Relaxed structures: GaSb/GaAs0.5Sb0.5 on GaAs0.25Sb0.75(001)

Each layer is strained to the substrate's lattice, and an alloy is one quasirandom cell.

Bulk GaAs0.5Sb0.5, strained in its (001) plane (GaAs0.5Sb0.5), relaxed in r2SCAN+rVV10:
{"group": "C2", "cell": {"a": 11.99, "b": 11.99, "c": 11.536, "beta": 90.0}, "sites": [["As", "4c", 0.1201, 0.1253, 0.6302], ["As", "4c", 0.1219, 0.1248, 0.1202], ["As", "4c", 0.125, 0.8791, 0.8795], ["As", "4c", 0.1255, 0.3708, 0.8803], ["Ga", "2a", 0, 0.2485, 0], ["Ga", "2a", 0, 0.7633, 0], ["Ga", "2b", 0, 0.2376, 0.5], ["Ga", "2b", 0, 0.7497, 0.5], ["Ga", "4c", 0.005, 0.0063, 0.7588], ["Ga", "4c", 0.0073, 0.4927, 0.7592], ["Ga", "4c", 0.237, 0.2499, 0.7506], ["Ga", "4c", 0.2425, 0.0067, 0.5097], ["Ga", "4c", 0.2439, 0.9944, 0.0072], ["Ga", "4c", 0.2494, 0.2504, 0.2326], ["Sb", "4c", 0.125, 0.3718, 0.3706], ["Sb", "4c", 0.1256, 0.8783, 0.3711], ["Sb", "4c", 0.1276, 0.6253, 0.1212], ["Sb", "4c", 0.1294, 0.6247, 0.6293]]}

A superlattice of the two layers (14 As, 48 Ga and 34 Sb atoms), relaxed in r2SCAN:
96
Lattice="8.4782 0 0 0 8.4782 0 0 0 35.9318" pbc="T T T"
Ga 8.455 0.008 0.691
Ga 4.237 4.143 0.719
Ga 0 4.232 0.662
Ga 4.262 0.091 0.753
Sb 2.105 0.016 2.258
Sb 6.374 0.018 2.3
Sb 2.106 4.221 2.256
Sb 6.371 4.222 2.256
Ga 2.095 2.118 3.835
Ga 6.357 6.348 3.814
Ga 2.121 6.359 3.801
Ga 6.381 2.131 3.851
Sb 0.003 2.123 5.42
Sb 4.235 2.122 5.378
Sb 0.003 6.355 5.373
Sb 4.236 6.355 5.374
Ga 4.237 4.239 6.942
Ga 4.239 8.477 6.938
Ga 0.002 4.251 6.956
Ga 0 8.466 6.951
Sb 2.123 4.242 8.507
Sb 6.356 4.242 8.509
Sb 2.122 8.474 8.507
Sb 6.356 8.474 8.508
Ga 2.12 2.122 10.064
Ga 6.359 2.119 10.07
Ga 2.121 6.356 10.068
Ga 6.357 6.358 10.074
Sb 0.004 2.123 11.63
Sb 4.235 2.122 11.63
Sb 0.004 6.355 11.631
Sb 4.235 6.354 11.627
Ga 0.014 0 13.186
Ga -0.001 4.239 13.2
Ga 4.239 4.242 13.195
Ga 4.225 8.473 13.178
Sb 6.355 8.473 14.711
Sb 2.123 4.243 14.761
Sb 6.355 4.243 14.76
Sb 2.124 8.473 14.765
Ga 2.133 2.122 16.319
Ga 6.344 2.093 16.281
Ga 2.119 6.354 16.338
Ga 6.36 6.384 16.299
Sb 8.46 2.102 17.829
Sb 4.257 2.107 17.879
Sb 4.258 6.374 17.879
Sb 8.46 6.372 17.878
Ga 8.471 0.023 19.441
Ga 4.342 4.242 19.413
Ga 8.386 4.212 19.377
Ga 4.243 0 19.472
As 2.101 0.017 20.821
As 6.374 0.01 20.815
Sb 2.108 4.232 20.847
As 6.381 4.224 20.828
Ga 6.37 2.105 22.207
Ga 6.434 6.367 22.153
Ga 2.028 6.477 22.249
Ga 2.114 2.013 22.298
As 4.271 2.074 23.61
As 8.451 2.088 23.61
As 8.44 6.396 23.614
Sb 4.261 6.383 23.666
Ga 8.467 4.236 24.92
Ga 8.384 0.011 25.022
Ga 4.241 4.103 25.027
Ga 4.351 0.116 25.13
Sb 2.095 0.035 26.537
As 6.401 0.049 26.518
Sb 2.082 4.196 26.528
Sb 6.388 4.212 26.529
Ga 6.366 6.486 27.916
Ga 6.464 2.015 28.03
Ga 2.123 6.355 28.031
Ga 1.993 2.114 28.144
Sb 4.266 2.091 29.533
As 8.43 2.078 29.542
Sb 4.283 6.398 29.533
Sb 8.443 6.384 29.525
Ga 8.362 4.127 30.932
Ga 8.468 0.096 31.04
Ga 4.377 4.239 31.035
Ga 4.242 0.012 31.142
As 2.082 0.039 32.449
Sb 2.095 4.217 32.395
As 6.391 0.028 32.452
As 6.405 4.208 32.453
Ga 6.47 6.366 33.764
Ga 1.996 6.45 33.812
Ga 2.115 2.046 33.912
Ga 6.371 2.108 33.859
As 4.253 2.1 35.241
As 8.469 2.104 35.249
Sb 4.245 6.372 35.211
As 8.461 6.377 35.246
